Relaxed crystal structures

Zr11N12 (P-3m1), relaxed in r2SCAN:
{"group": "P-3m1", "cell": {"a": 6.472, "c": 7.891}, "sites": [["Zr", "3e", 0.5, 0, 0], ["Zr", "2d", "1/3", "2/3", 0.6571], ["Zr", "6i", 0.163, 0.837, 0.3253], ["N", "1b", 0, 0, 0.5], ["N", "3f", 0.5, 0, 0.5], ["N", "2d", "1/3", "2/3", 0.1654], ["N", "6i", 0.1741, 0.8259, 0.8268]]}

Zr8N9 (P-31m), relaxed in r2SCAN:
{"group": "P-31m", "cell": {"a": 5.601, "c": 7.873}, "sites": [["Zr", "2c", "1/3", "2/3", 0], ["Zr", "6k", 0.3216, 0, 0.3294], ["N", "6k", 0.6512, 0, 0.1719], ["N", "1b", 0, 0, 0.5], ["N", "2d", "1/3", "2/3", 0.5]]}
